Relaxed structures from a DFT study of Ti in place of Al at the 180° domain wall on (21-30) in wurtzite AlN

They can include metastable forms and reference structures, such as a clean host or a free molecule. Learned potentials proposed many of the starting structures, and made any amorphous part.

The defect with the wall at one place (Al107N108Ti, charge +1), relaxed in r2SCAN+rVV10:
216
Lattice="9.9454 0 0 0 8.2116 0 -0.0002 2.931 27.5021" pbc="T T T"
N 2.646 0.24 0.376
N 7.619 0.24 0.376
Al 4.561 0.252 0.38
Al 9.533 0.252 0.38
N 0.159 1.982 0.715
Al 2.074 1.97 0.716
N 5.132 1.983 0.715
Al 7.047 1.97 0.716
N 2.643 5.527 1.398
Al 4.563 5.529 1.403
N 7.615 5.527 1.398
Al 9.535 5.529 1.402
N 0.173 7.278 1.711
Al 2.059 7.272 1.699
N 5.146 7.278 1.711
Al 7.032 7.272 1.7
N 2.657 2.589 2.39
Al 4.547 2.588 2.381
N 7.63 2.589 2.39
Al 9.52 2.587 2.38
N 0.171 4.34 2.728
Al 2.062 4.345 2.717
N 5.144 4.34 2.729
Al 7.035 4.345 2.717
N 2.653 7.866 3.401
Al 4.549 7.868 3.401
N 7.625 7.866 3.402
Al 9.521 7.867 3.4
N 0.167 1.413 3.741
Al 2.064 1.411 3.736
N 5.139 1.414 3.742
Al 7.037 1.411 3.736
N 2.653 4.93 4.419
Al 4.549 4.93 4.415
N 7.626 4.93 4.42
Al 9.522 4.93 4.413
Al 2.066 6.69 4.746
Al 7.038 6.69 4.747
N 0.167 6.689 4.755
N 5.139 6.69 4.756
N 2.653 1.999 5.436
Al 4.55 1.998 5.427
N 7.625 1.999 5.436
Al 9.523 1.998 5.425
N 0.167 3.756 5.771
Al 2.065 3.758 5.762
N 5.139 3.757 5.774
Al 7.036 3.758 5.763
N 2.652 7.277 6.45
Al 4.55 7.277 6.44
Al 9.522 7.277 6.438
N 7.625 7.277 6.45
N 0.166 0.824 6.788
Al 2.063 0.824 6.777
N 5.138 0.824 6.79
Al 7.035 0.824 6.777
Al 9.521 4.345 7.447
N 2.651 4.344 7.466
Al 4.548 4.345 7.455
N 7.624 4.345 7.466
N 0.165 6.102 7.802
Al 2.063 6.103 7.791
N 5.137 6.104 7.806
Al 7.034 6.104 7.792
N 2.649 1.411 8.483
Al 4.547 1.411 8.471
N 7.623 1.411 8.483
Al 9.519 1.41 8.466
N 0.164 3.17 8.813
Al 2.063 3.17 8.803
N 5.136 3.171 8.822
Al 7.03 3.17 8.802
N 2.648 6.69 9.498
Al 4.546 6.691 9.486
N 7.623 6.689 9.499
Al 9.519 6.69 9.477
N 0.164 8.447 9.832
Al 2.063 8.448 9.822
Al 7.029 8.447 9.82
N 5.134 8.45 9.839
N 2.648 3.76 10.511
Al 4.547 3.761 10.5
N 7.62 3.757 10.513
Al 9.51 3.775 10.47
Al 2.063 5.52 10.841
Al 7.027 5.52 10.841
N 0.161 5.518 10.853
N 5.133 5.518 10.853
N 2.647 9.033 11.531
Al 4.548 9.03 11.524
N 7.619 9.036 11.531
Al 9.51 9.008 11.507
N 0.17 2.576 11.838
Al 2.095 2.581 11.845
Al 7.014 2.577 11.833
N 5.126 2.587 11.872
N 2.647 6.104 12.544
Al 4.547 6.106 12.537
N 7.62 6.101 12.546
Al 9.51 6.129 12.519
N 0.161 7.871 12.888
Al 2.063 7.863 12.882
N 5.132 7.862 12.889
Al 7.023 7.861 12.879
N 2.627 3.175 13.562
Al 4.54 3.17 13.566
N 7.627 3.171 13.561
Ti 9.555 3.17 13.571
Al 2.095 4.948 13.911
N 5.133 4.925 13.901
N 0.178 4.968 13.911
Al 7.016 4.955 13.912
N 2.655 8.444 14.58
Al 4.544 8.447 14.59
N 7.627 8.445 14.577
Al 9.506 8.42 14.594
N 0.161 1.967 14.923
Al 2.12 1.98 14.912
N 5.114 1.991 14.894
Al 7.026 1.967 14.907
N 2.644 5.532 15.582
Al 4.562 5.545 15.586
N 7.62 5.53 15.576
Al 9.527 5.561 15.615
N 0.163 7.28 15.926
Al 2.08 7.265 15.927
N 5.131 7.276 15.917
Al 7.041 7.263 15.924
Al 0.277 2.602 16.725
N 2.179 2.586 16.673
Al 5.229 2.599 16.688
N 7.147 2.581 16.663
Al 2.752 4.321 17.027
N 4.665 4.332 17.009
Al 7.712 4.312 17.023
N 9.634 4.328 17.01
Al 0.263 7.877 17.719
N 2.18 7.873 17.693
Al 5.231 7.874 17.711
N 7.152 7.87 17.689
Al 2.767 9.614 18.017
N 4.649 9.624 18.006
Al 7.731 9.615 18.009
N 9.62 9.623 18.013
Al 0.274 4.936 18.697
N 2.163 4.935 18.684
Al 5.247 4.934 18.692
N 7.137 4.934 18.682
Al 2.759 6.691 19.03
N 4.65 6.686 19.023
Al 7.729 6.691 19.028
N 9.622 6.687 19.024
Al 0.271 10.213 19.722
N 2.167 10.211 19.698
Al 5.245 10.214 19.714
N 7.141 10.211 19.695
Al 2.756 3.757 20.049
N 4.653 3.76 20.035
Al 7.728 3.757 20.048
N 9.625 3.759 20.036
Al 0.27 7.275 20.73
N 2.166 7.276 20.715
Al 5.242 7.276 20.728
N 7.139 7.275 20.713
Al 2.754 9.035 21.061
N 4.652 9.036 21.051
Al 7.725 9.035 21.06
N 9.624 9.034 21.054
Al 0.268 4.344 21.74
N 2.165 4.344 21.729
Al 5.24 4.344 21.738
N 7.138 4.344 21.728
Al 2.754 6.103 22.077
N 4.651 6.102 22.068
Al 7.726 6.103 22.076
N 9.624 6.102 22.069
N 2.165 9.622 22.747
N 7.138 9.622 22.746
Al 0.267 9.621 22.757
Al 5.239 9.622 22.755
Al 2.755 3.17 23.087
N 4.651 3.171 23.082
Al 7.728 3.17 23.087
N 9.624 3.17 23.083
Al 0.268 6.689 23.767
N 2.165 6.687 23.762
Al 5.241 6.689 23.766
N 7.138 6.687 23.761
Al 2.756 8.444 24.102
N 4.652 8.446 24.101
Al 7.728 8.444 24.101
N 9.624 8.446 24.102
Al 0.27 3.755 24.785
N 2.161 3.76 24.774
Al 5.242 3.755 24.784
N 7.134 3.76 24.773
Al 2.758 5.513 25.122
N 4.648 5.511 25.113
Al 7.73 5.513 25.122
N 9.62 5.511 25.114
Al 0.273 9.04 25.803
N 2.159 9.034 25.791
Al 5.245 9.04 25.802
N 7.132 9.034 25.791
Al 2.742 10.783 26.099
N 4.662 10.785 26.105
Al 7.715 10.783 26.099
N 9.635 10.785 26.105
Al 0.258 6.13 26.786
N 2.173 6.118 26.788
Al 5.231 6.13 26.786
N 7.146 6.117 26.788
Al 2.744 7.849 27.122
Al 7.717 7.849 27.122
N 4.659 7.86 27.127
N 9.631 7.86 27.127

The defect with the wall at one place (Al107N108Ti, charge +1), relaxed in r2SCAN+rVV10:
216
Lattice="9.9454 0 0 0 8.2116 0 -0.0002 2.931 27.5021" pbc="T T T"
N 2.647 0.24 0.376
N 7.619 0.24 0.376
Al 4.561 0.252 0.38
Al 9.534 0.252 0.38
N 0.16 1.983 0.714
Al 2.075 1.97 0.716
N 5.132 1.983 0.715
Al 7.047 1.97 0.716
N 2.643 5.527 1.398
Al 4.563 5.529 1.403
N 7.616 5.527 1.398
Al 9.536 5.529 1.402
N 0.174 7.278 1.711
Al 2.06 7.272 1.699
N 5.146 7.278 1.711
Al 7.032 7.272 1.7
N 2.657 2.59 2.389
Al 4.547 2.588 2.381
N 7.63 2.59 2.389
Al 9.52 2.588 2.38
N 0.172 4.34 2.728
Al 2.063 4.345 2.717
N 5.144 4.341 2.729
Al 7.035 4.346 2.717
N 2.653 7.866 3.401
Al 4.549 7.868 3.401
N 7.626 7.866 3.402
Al 9.522 7.868 3.4
N 0.167 1.414 3.741
Al 2.064 1.412 3.736
N 5.14 1.414 3.742
Al 7.037 1.412 3.736
N 2.654 4.931 4.419
Al 4.55 4.931 4.415
N 7.626 4.93 4.42
Al 9.522 4.931 4.413
Al 2.066 6.691 4.746
Al 7.038 6.691 4.747
N 0.167 6.69 4.755
N 5.139 6.69 4.756
N 2.653 1.999 5.435
Al 4.55 1.999 5.426
N 7.626 1.999 5.436
Al 9.523 1.998 5.424
N 0.167 3.757 5.771
Al 2.065 3.758 5.762
N 5.139 3.757 5.775
Al 7.036 3.758 5.763
N 2.652 7.277 6.45
Al 4.549 7.278 6.44
Al 9.522 7.277 6.437
N 7.625 7.277 6.45
N 0.166 0.824 6.787
Al 2.063 0.825 6.777
N 5.138 0.825 6.79
Al 7.035 0.825 6.777
Al 9.52 4.346 7.447
N 2.651 4.345 7.466
Al 4.548 4.346 7.455
N 7.624 4.345 7.467
N 0.165 6.103 7.802
Al 2.063 6.104 7.791
N 5.137 6.104 7.806
Al 7.033 6.104 7.792
N 2.649 1.412 8.482
Al 4.547 1.412 8.47
N 7.622 1.412 8.483
Al 9.519 1.411 8.464
N 0.164 3.172 8.814
Al 2.063 3.171 8.804
N 5.135 3.172 8.822
Al 7.03 3.171 8.803
N 2.648 6.69 9.498
Al 4.546 6.691 9.486
N 7.622 6.69 9.499
Al 9.518 6.691 9.477
N 0.163 8.448 9.831
Al 2.062 8.448 9.821
Al 7.028 8.448 9.819
N 5.134 8.451 9.837
N 2.647 3.761 10.511
Al 4.547 3.763 10.501
N 7.619 3.759 10.514
Al 9.509 3.778 10.469
Al 2.062 5.521 10.842
Al 7.026 5.521 10.842
N 0.16 5.52 10.854
N 5.132 5.519 10.855
N 2.647 9.034 11.528
Al 4.546 9.03 11.521
N 7.619 9.037 11.529
Al 9.508 9.008 11.504
N 0.17 2.577 11.836
Al 2.096 2.581 11.847
Al 7.015 2.577 11.836
N 5.126 2.586 11.873
N 2.645 6.106 12.546
Al 4.546 6.106 12.541
N 7.619 6.105 12.549
Al 9.51 6.13 12.522
N 0.16 7.875 12.886
Al 2.063 7.867 12.88
N 5.131 7.865 12.886
Al 7.022 7.868 12.88
N 2.62 3.167 13.564
Al 4.54 3.17 13.563
N 7.627 3.168 13.563
Ti 9.556 3.171 13.565
Al 2.095 4.945 13.906
N 5.126 4.927 13.904
N 0.169 4.967 13.913
Al 7.015 4.955 13.906
N 2.652 8.448 14.577
Al 4.546 8.442 14.586
Al 9.508 8.415 14.591
N 7.624 8.451 14.577
N 0.176 1.971 14.95
Al 2.094 1.984 14.943
N 5.133 1.996 14.916
Al 7.016 1.977 14.951
N 2.657 5.516 15.599
Al 4.545 5.523 15.617
N 7.628 5.514 15.595
Al 9.506 5.537 15.65
N 0.158 7.27 15.919
Al 2.081 7.267 15.917
N 5.125 7.269 15.911
Al 7.04 7.266 15.915
N 2.645 2.598 16.599
Al 4.561 2.612 16.606
N 7.62 2.597 16.594
Al 9.528 2.616 16.641
N 0.163 4.342 16.935
Al 2.08 4.332 16.943
N 5.131 4.343 16.934
Al 7.04 4.33 16.941
Al 0.265 7.878 17.71
N 2.177 7.865 17.686
Al 5.231 7.875 17.702
N 7.147 7.861 17.683
Al 2.751 9.593 18.044
N 4.665 9.609 18.025
Al 7.713 9.588 18.045
N 9.631 9.605 18.036
Al 0.263 4.943 18.734
N 2.18 4.939 18.707
Al 5.231 4.942 18.728
N 7.152 4.937 18.705
Al 2.763 6.685 19.026
N 4.648 6.691 19.021
Al 7.733 6.683 19.024
N 9.621 6.69 19.022
Al 0.275 10.211 19.715
N 2.164 10.213 19.701
Al 5.246 10.212 19.708
N 7.136 10.213 19.702
Al 2.76 3.758 20.044
N 4.65 3.753 20.038
Al 7.731 3.757 20.043
N 9.622 3.752 20.039
Al 0.271 7.28 20.729
N 2.167 7.278 20.711
Al 5.244 7.28 20.727
N 7.141 7.277 20.71
Al 2.756 9.035 21.065
N 4.653 9.037 21.053
Al 7.728 9.035 21.065
N 9.626 9.037 21.056
Al 0.27 4.342 21.743
N 2.166 4.342 21.729
Al 5.243 4.342 21.741
N 7.139 4.342 21.728
Al 2.754 6.102 22.073
N 4.653 6.101 22.065
Al 7.727 6.102 22.073
N 9.625 6.101 22.066
N 2.166 9.622 22.748
N 7.139 9.622 22.748
Al 0.268 9.622 22.758
Al 5.24 9.622 22.756
Al 2.756 3.171 23.087
N 4.652 3.17 23.084
Al 7.728 3.171 23.087
N 9.625 3.17 23.084
Al 0.269 6.688 23.765
N 2.166 6.686 23.76
Al 5.241 6.689 23.765
N 7.139 6.686 23.759
Al 2.757 8.444 24.102
N 4.653 8.445 24.101
Al 7.729 8.444 24.102
N 9.625 8.445 24.102
Al 0.271 3.755 24.785
N 2.162 3.76 24.774
Al 5.243 3.755 24.785
N 7.134 3.76 24.774
Al 2.759 5.513 25.121
N 4.649 5.511 25.113
Al 7.731 5.513 25.121
N 9.621 5.511 25.113
Al 0.274 9.04 25.803
N 2.16 9.034 25.792
Al 5.246 9.04 25.802
N 7.132 9.034 25.791
Al 2.743 10.783 26.099
N 4.663 10.785 26.105
Al 7.715 10.783 26.099
N 9.635 10.785 26.105
Al 0.259 6.13 26.785
N 2.174 6.118 26.787
Al 5.231 6.13 26.785
N 7.146 6.117 26.787
Al 2.745 7.848 27.122
Al 7.717 7.848 27.122
N 4.66 7.86 27.127
N 9.632 7.86 27.127
